Relaxed structures from a DFT study of an N vacancy near the interface of Si3N4 on the polar faces of GaN

They can include metastable forms and reference structures, such as a clean host or a free molecule. Learned potentials proposed many of the starting structures, and made any amorphous part.

A periodic cell (Ga150H42N291Si100, net moment 1 μB), relaxed in HSE06:
583
Lattice="11.0371 11.4701 0 -11.9201 11.4701 0 -0.2932 -0.2245 23.9293" pbc="T T T"
H -4.215 10.307 0.029
H 7.266 10.295 0.021
N -1.735 12.699 0.446
N 9.694 12.688 0.412
N 0.039 6.591 0.524
N -0.386 18.112 0.549
N 0.769 3.482 0.694
N -2.31 4.403 0.682
N -2.694 15.887 0.686
N 2.174 8.845 0.83
N -0.928 9.62 0.788
N -7.145 11.092 0.801
N 4.302 11.079 0.775
N -10.192 11.928 0.792
N -4.881 13.446 0.831
N 6.545 13.431 0.81
N 3.4 14.178 0.84
N 0.344 15.04 0.838
N -5.717 16.478 0.775
N 5.681 16.457 0.763
N 1.75 20.337 0.837
N -1.357 21.123 0.782
N 3.079 5.768 0.854
N -3.167 7.355 0.927
N -6.198 8.083 0.911
N 5.278 8.074 0.899
N 1.256 11.894 0.862
N -7.965 14.201 0.897
N 2.627 17.253 0.892
N -3.581 18.847 0.935
N -4.043 10.407 1.017
N 7.42 10.398 1.01
Ga 8.292 13.963 1.238
Ga 0.4 1.657 1.316
Ga 1.794 7.012 1.344
Ga -1.331 7.818 1.342
Ga -2.227 10.967 1.321
Ga 9.232 10.97 1.312
Ga -3.136 13.976 1.261
Ga 2.584 4.06 1.376
Ga -0.501 4.822 1.355
Ga 4.776 6.253 1.407
Ga -10.607 10.207 1.367
Ga 0.851 10.172 1.392
Ga 6.087 11.735 1.443
Ga -8.51 12.389 1.447
Ga -0.017 13.152 1.362
Ga 5.25 14.644 1.406
Ga -0.934 16.355 1.424
Ga 4.321 17.74 1.431
Ga 1.359 18.512 1.376
Ga -1.754 19.328 1.356
Ga -3.635 5.562 1.459
Ga -7.54 9.343 1.508
Ga 3.923 9.327 1.493
Ga -5.36 11.754 1.465
Ga 2.943 12.365 1.459
Ga -6.136 14.679 1.466
Ga 2.158 15.557 1.472
Ga -4.015 17.054 1.478
Ga -4.463 8.619 1.567
Ga 7.01 8.612 1.565
N 0.362 1.73 3.303
N -0.494 4.81 3.288
N 1.702 7.08 3.333
N -1.361 7.835 3.305
N -2.243 10.936 3.302
N 9.227 10.935 3.293
N -0.07 13.213 3.34
N -3.097 13.98 3.281
N 8.361 13.969 3.259
N -0.931 16.308 3.345
N -1.793 19.325 3.317
N 0.391 21.606 3.344
N 2.573 3.99 3.35
N -3.596 5.548 3.378
N 4.83 6.31 3.379
N -7.553 9.369 3.423
N 3.917 9.358 3.412
N 0.825 10.116 3.365
N -5.368 11.673 3.414
N 6.097 11.661 3.398
N -8.431 12.421 3.398
N 3.044 12.415 3.409
N -6.229 14.743 3.406
N 5.219 14.731 3.368
N 2.142 15.474 3.414
N -4.015 17.028 3.394
N 4.386 17.791 3.397
N 1.265 18.568 3.359
N -4.462 8.614 3.47
N 7.013 8.609 3.468
Ga 0.817 3.497 3.968
Ga -2.253 4.262 3.959
Ga 3.032 5.789 3.951
Ga -0.04 6.58 3.99
Ga -3.116 7.33 4.016
Ga 2.13 8.849 4.016
Ga -0.937 9.637 3.975
Ga -4.007 10.428 4.015
Ga 7.464 10.426 4.006
Ga -10.225 11.929 3.978
Ga 1.251 11.916 3.986
Ga -1.809 12.705 3.998
Ga 9.659 12.706 3.978
Ga -4.878 13.468 3.978
Ga 6.577 13.463 3.95
Ga -8.007 14.214 4.006
Ga 3.47 14.202 4.031
Ga 0.377 14.979 4.004
Ga -2.685 15.741 3.994
Ga -5.792 16.515 4.035
Ga 5.67 16.497 4.024
Ga 2.594 17.28 3.987
Ga -0.477 18.077 4.023
Ga -3.548 18.815 4.026
Ga 1.693 20.342 4.021
Ga -1.371 21.127 3.97
Ga -6.235 8.086 4.067
Ga 5.237 8.078 4.056
Ga -7.12 11.165 4.059
Ga 4.352 11.151 4.056
N -1.377 1.222 5.944
N 0.818 3.506 5.93
N -2.254 4.272 5.916
N 3.03 5.797 5.926
N -0.059 6.572 5.942
N -0.943 9.641 5.935
N -4.898 13.456 5.945
N 6.572 13.454 5.925
N -2.692 15.745 5.944
N -1.38 21.12 5.931
N -5.356 5.03 5.964
N -3.128 7.341 5.957
N -6.242 8.096 5.999
N 5.234 8.091 5.99
N -9.34 8.879 5.97
N 2.136 8.867 5.965
N -4.014 10.413 5.965
N 7.462 10.412 5.958
N -7.125 11.162 6.002
N 4.35 11.154 5.999
N -10.223 11.93 5.952
N 1.254 11.922 5.961
N -1.817 12.69 5.962
N -8.008 14.216 5.963
N 3.468 14.21 5.981
N 0.377 14.979 5.959
N -5.791 16.508 5.972
N 2.589 17.276 5.952
N -0.497 18.054 5.969
N -3.565 18.817 5.965
Ga 0.387 1.732 6.612
Ga -2.709 2.491 6.574
Ga 2.583 4.02 6.587
Ga -0.49 4.781 6.577
Ga -3.584 5.548 6.558
Ga -6.686 6.299 6.602
Ga 4.786 6.296 6.596
Ga 1.718 7.074 6.58
Ga -1.365 7.869 6.594
Ga -4.464 8.623 6.581
Ga 7.01 8.623 6.578
Ga -7.575 9.374 6.614
Ga 3.9 9.365 6.609
Ga 0.816 10.145 6.616
Ga -10.661 10.155 6.618
Ga -2.253 10.907 6.614
Ga 9.224 10.911 6.604
Ga -5.35 11.678 6.606
Ga 6.125 11.677 6.596
Ga -8.464 12.44 6.615
Ga 3.012 12.431 6.62
Ga -0.051 13.199 6.626
Ga -3.143 13.962 6.596
Ga -6.238 14.715 6.589
Ga 5.24 14.71 6.591
Ga 2.145 15.493 6.602
Ga -0.928 16.26 6.598
Ga -4.023 17.025 6.572
Ga 1.281 18.558 6.596
Ga -1.806 19.352 6.604
N -2.717 2.495 8.529
N 2.58 4.016 8.548
N -0.483 4.786 8.531
N -3.594 5.562 8.497
N -6.685 6.288 8.549
N 4.788 6.285 8.545
N 1.719 7.082 8.526
N -1.365 7.899 8.546
N -4.477 8.627 8.525
N 6.998 8.625 8.522
N 3.894 9.352 8.549
N -3.156 13.966 8.547
N -6.249 14.706 8.543
N 5.23 14.705 8.542
N -0.922 16.261 8.549
N -4.035 17.034 8.508
N 1.281 18.56 8.538
N 0.391 1.727 8.586
N -7.582 9.358 8.554
N -10.658 10.149 8.588
N 0.819 10.144 8.588
N -2.26 10.907 8.576
N 9.217 10.908 8.567
N -5.367 11.664 8.567
N 6.109 11.662 8.558
N -8.469 12.437 8.572
N 3.008 12.434 8.576
N -0.048 13.197 8.599
N 2.141 15.489 8.56
N -1.807 19.375 8.553
Ga -2.269 4.297 9.122
Ga -0.051 6.595 9.133
Ga -3.14 7.351 9.119
Ga -6.241 8.082 9.143
Ga 5.235 8.077 9.14
Ga -2.709 15.77 9.134
Ga -0.49 18.072 9.142
Ga -3.582 18.825 9.123
Ga -1.39 1.227 9.187
Ga 0.836 3.513 9.233
Ga -5.346 5.015 9.156
Ga 3.014 5.795 9.197
Ga -9.341 8.861 9.222
Ga 2.135 8.853 9.216
Ga -4.032 10.396 9.195
Ga 7.445 10.395 9.186
Ga -7.155 11.142 9.179
Ga 4.322 11.137 9.174
Ga -1.829 12.696 9.199
Ga -4.924 13.449 9.193
Ga 6.555 13.447 9.184
Ga -8.02 14.221 9.214
Ga 3.46 14.218 9.214
Ga 0.398 14.984 9.243
Ga -5.79 16.485 9.157
Ga 2.577 17.271 9.201
Ga -0.929 9.674 9.282
Ga -10.209 11.913 9.275
Ga 1.269 11.908 9.28
Ga -1.37 21.15 9.283
N -2.28 4.337 11.047
N -3.136 7.375 11.035
N -3.577 18.844 11.038
N -1.417 1.241 11.129
N -5.336 4.981 11.108
N 3.002 5.797 11.145
N -0.063 6.63 11.054
N -6.233 8.044 11.08
N 5.243 8.038 11.077
N -7.198 11.091 11.116
N 4.279 11.085 11.11
N -1.856 12.711 11.14
N -2.719 15.807 11.058
N -5.778 16.449 11.11
N 2.565 17.274 11.148
N -0.5 18.104 11.062
N 0.828 3.526 11.231
N -9.334 8.834 11.179
N 2.142 8.827 11.175
N -4.051 10.393 11.167
N 7.427 10.389 11.157
N -4.927 13.43 11.163
N 6.551 13.428 11.153
N -8.024 14.226 11.171
N 3.456 14.224 11.17
N 0.39 14.998 11.238
N -0.926 9.738 11.317
N -10.203 11.896 11.254
N 1.277 11.892 11.26
N -1.367 21.211 11.316
Ga -2.706 2.561 11.693
Ga -0.519 4.863 11.65
Ga -3.607 5.62 11.713
Ga -6.679 6.248 11.71
Ga 4.795 6.241 11.708
Ga -1.39 7.892 11.733
Ga -4.482 8.583 11.708
Ga 6.995 8.581 11.704
Ga -7.549 9.279 11.75
Ga 3.928 9.273 11.745
Ga -5.446 11.627 11.729
Ga 6.033 11.623 11.716
Ga -3.145 14.032 11.704
Ga -0.957 16.337 11.655
Ga -4.048 17.089 11.716
Ga -1.831 19.365 11.733
Ga 0.353 1.709 11.839
Ga 1.67 7.047 11.814
Ga -0.085 13.18 11.847
Ga -6.256 14.684 11.78
Ga 5.225 14.684 11.773
Ga 1.234 18.523 11.819
Ga 2.602 4.047 11.925
Ga -2.351 10.999 11.866
Ga 9.125 10.999 11.859
Ga -8.432 12.431 11.861
Ga 3.049 12.428 11.856
Ga 2.166 15.522 11.922
Ga -10.551 10.106 12.006
Ga 0.927 10.1 12.005
H 0.214 1.511 13.384
H -8.192 12.581 13.446
H 3.303 12.582 13.441
H -0.224 12.988 13.39
N -2.543 2.946 13.545
N 5.656 11.474 13.549
N -0.69 5.192 13.584
N -3.4 5.77 13.629
N -6.464 6.092 13.607
N 5.003 6.08 13.606
N -1.494 7.81 13.63
N -4.505 8.273 13.598
N 6.969 8.264 13.593
N -5.823 11.484 13.564
N -2.977 14.419 13.556
N -1.125 16.668 13.587
N -3.839 17.236 13.632
N -1.936 19.282 13.629
N 1.386 7.124 13.736
N -7.429 8.674 13.745
N 4.046 8.664 13.739
N 0.95 18.609 13.741
N 2.937 4.259 13.808
N 2.507 15.747 13.8
N -2.905 11.472 13.949
N 8.571 11.464 13.935
N -6.357 14.593 13.884
N 5.129 14.594 13.871
H -0.024 4.529 14.008
N -9.916 9.823 13.961
N 1.555 9.808 13.959
H -0.458 16.007 14.011
Si -2.332 4.567 14.075
H -7.218 9.608 14.127
H 4.255 9.597 14.123
H -5.389 14.847 14.106
H 6.099 14.843 14.093
Si -2.765 16.04 14.081
Si -3.53 18.877 14.149
Si -3.089 7.41 14.153
Si -5.993 7.603 14.198
Si 5.481 7.591 14.191
Si -0.232 6.828 14.263
Si -0.667 18.307 14.262
Si -7.384 16.103 14.37
Si 4.109 16.111 14.362
H 0.439 2.648 14.461
Si 2.37 8.33 14.479
H -2.167 10.976 14.497
H 9.311 10.971 14.483
H 0.016 14.124 14.463
Si 1.932 19.815 14.487
Si -4.527 11.185 14.635
Si 6.948 11.174 14.623
Si -6.325 12.806 14.601
Si 5.153 12.8 14.581
Si -3.087 13.189 14.724
Si 8.384 13.181 14.707
N 0.539 3.39 15.154
N 0.115 14.869 15.154
Si 2.161 3.895 15.278
Si -10.584 10.601 15.259
Si 0.888 10.59 15.255
N -4.667 12.849 15.299
N 6.807 12.838 15.285
Si 1.734 15.384 15.271
N -10.406 12.276 15.539
N 1.073 12.267 15.51
N -2.284 4.318 15.741
N -0.814 10.644 15.68
N -2.708 15.797 15.747
N -1.252 22.113 15.669
N 2.919 14.21 15.847
N -1.39 1.83 15.899
N 5.676 7.634 15.901
N -5.801 7.654 15.91
N -3.025 7.854 15.86
N -4.897 10.18 15.941
N 6.573 10.164 15.925
N -7.275 11.935 15.923
N 4.204 11.93 15.9
N -1.816 13.31 15.914
N -8.577 14.199 15.873
N -3.466 19.317 15.855
N -0.406 6.777 16.013
N -0.834 18.26 16.01
N -7.245 16.29 16.104
N 4.257 16.297 16.094
Si -0.878 3.452 16.168
N 2.789 8.03 16.167
N -8.686 8.056 16.178
Si -1.298 14.933 16.172
Si -0.116 0.798 16.278
Si -0.545 12.27 16.285
Si -8.913 12.641 16.325
Si 2.571 12.647 16.278
H -2.446 5.105 16.353
N 1.928 5.243 16.403
Si -4.454 8.589 16.444
Si 7.019 8.574 16.433
H -2.867 16.584 16.36
N 1.509 16.733 16.398
Si -1.686 7.576 16.898
Si -7.118 7.937 16.904
Si 4.36 7.915 16.896
N -10.199 10.03 16.9
N 1.276 10.017 16.894
Si -6.218 10.868 16.932
Si 5.252 10.857 16.914
Si -2.121 19.052 16.889
Si -7.416 14.805 17.002
Si 4.081 14.806 16.985
H -5.535 13.52 17.093
H 5.952 13.506 17.068
Si 3.414 5.38 17.217
Si 0.473 5.739 17.152
Si 3 16.865 17.206
Si 0.057 17.236 17.153
Si -0.374 10.19 17.299
Si -0.815 21.665 17.291
N -7.242 9.581 17.538
N 4.228 9.565 17.519
N -0.426 4.202 17.612
Si 2.496 9.15 17.596
Si -8.976 9.181 17.621
N -0.837 15.691 17.61
N -6.27 13.817 17.738
N 5.23 13.816 17.721
H -4.682 6.061 17.842
H -5.101 17.514 17.835
N -1.187 8.906 17.939
N 2.133 12.826 17.922
N -1.628 20.382 17.925
N -0.164 0.31 17.997
N -0.591 11.775 18.006
N -9.346 12.801 17.987
N -2.09 6.424 18.09
N 4.037 6.69 18.1
N 7.052 8.747 18.146
N -2.512 17.905 18.086
N 3.609 18.174 18.104
N 3.465 3.991 18.225
N -4.409 8.773 18.159
N -5.111 11.59 18.197
N 6.37 11.579 18.172
N 3.045 15.472 18.204
H -10.006 12.117 18.328
H 1.592 12.083 18.335
N 0.593 6.733 18.585
H 8.258 13.627 18.605
N 0.171 18.241 18.585
H -3.179 13.628 18.717
Si -3.565 6.003 18.799
Si -3.981 17.461 18.789
Si 7.327 10.34 18.866
Si -4.127 10.367 18.883
Si 2.225 14.195 18.938
Si -1.453 3.888 19.04
Si -9.242 14.178 19.001
Si -1.832 15.364 19.045
N -1.873 2.206 19.059
N -2.251 13.683 19.123
Si -6.059 12.747 19.174
Si 5.434 12.743 19.158
N -3.148 4.439 19.349
N 2.094 8.833 19.332
N -3.537 15.897 19.317
Si -0.92 6.499 19.375
N -9.382 8.896 19.365
Si -1.556 12.149 19.422
Si 9.856 12.144 19.382
Si -1.343 17.994 19.368
N -2.512 10.671 19.498
N 8.934 10.653 19.456
Si -1.383 9.287 19.639
Si -1.83 20.772 19.62
Si -4.996 8.136 19.724
Si 6.489 8.101 19.715
Si 4.275 6.259 19.815
Si 3.819 17.758 19.827
Si 1.596 7.247 19.932
Si 1.159 18.771 19.947
N -7.005 11.413 19.982
N 4.523 11.384 19.96
N 0.864 14.505 19.977
N 1.334 3.018 20.067
N -0.558 4.958 20.064
N 3.379 13.742 20.105
N -6.463 16.382 20.148
N -0.974 16.461 20.072
N -3.998 6.869 20.248
N -8.059 13.776 20.153
N 4.955 16.377 20.177
N -4.41 18.325 20.242
N 2.56 5.845 20.273
N -1.59 7.76 20.317
N -6.603 7.936 20.276
N 4.882 7.899 20.27
N 6.61 9.729 20.309
N -4.857 9.766 20.32
N 2.112 17.352 20.275
N -2.016 19.251 20.315
Si -4.403 4.063 20.438
N -5.479 13.948 20.355
N 5.941 13.956 20.367
Si -4.754 15.504 20.428
N 1.686 11.781 20.501
Si 1.122 4.655 20.614
N -0.04 9.872 20.595
Si -9.792 10.126 20.634
Si 1.701 10.052 20.573
Si 0.694 16.142 20.614
N -0.493 21.398 20.561
N -9.851 11.88 20.748
Si 4.757 9.712 20.797
Si -6.718 9.754 20.811
Si 3.32 12.187 20.8
Si 4.435 14.831 20.759
Si -6.96 14.853 20.751
Si -8.177 12.239 20.885
N -0.633 0.9 21.088
H -0.395 10.686 21.111
N -0.929 12.396 21.139
Si 0.687 13.068 21.053
H -0.884 22.202 21.068
Si 0.938 1.677 21.197
N 0.684 7.302 21.545
Si -2.795 7.363 21.468
H 0.128 8.156 21.51
Si -3.219 18.841 21.465
H -0.303 19.705 21.507
N 0.263 18.86 21.56
N -8.349 9.924 21.704
N 3.114 9.868 21.666
Si -4.215 10.086 21.915
Si 7.219 10.059 21.91
N 7.829 11.721 22.148
N -4.189 4.35 22.174
N -3.541 11.743 22.166
N -4.465 15.776 22.154
N 0.742 4.73 22.308
N -3.278 8.736 22.317
N 8.186 8.731 22.317
N 0.348 16.308 22.326
N -1.954 6.004 22.357
N -5.941 10.126 22.412
N 5.497 10.099 22.4
N -7.193 15.141 22.428
N 4.042 15.097 22.412
N -2.34 17.513 22.367
N -1.556 3.014 22.468
H -4.338 12.285 22.512
H 7.018 12.254 22.473
N -7.732 12.434 22.529
N 3.625 12.391 22.475
Si -2.098 12.72 22.51
Si 9.246 12.709 22.46
N 1.236 13.762 22.539
N -1.761 14.498 22.528
H -6.099 6.13 22.582
Si -0.177 6.164 22.637
H 5.651 6.169 22.573
Si -0.582 17.721 22.653
Si -2.593 4.397 22.835
Si -2.885 15.874 22.838
Si 0.217 3.202 22.879
Si 5.286 16.211 22.942
Si -7.393 10.826 22.986
Si 4.034 10.806 22.953
Si 2.979 13.858 23.049
Si -0.04 14.826 23.046
Si -5.985 16.24 22.952
Si -8.215 13.954 23.109
H 1.938 8.631 23.74
H -1.29 9.385 23.698
H 1.525 20.108 23.747
H -1.727 20.879 23.694
H -3.515 7.291 23.848
H -6.454 7.911 23.822
H 5.027 7.914 23.812
H -3.927 18.776 23.855
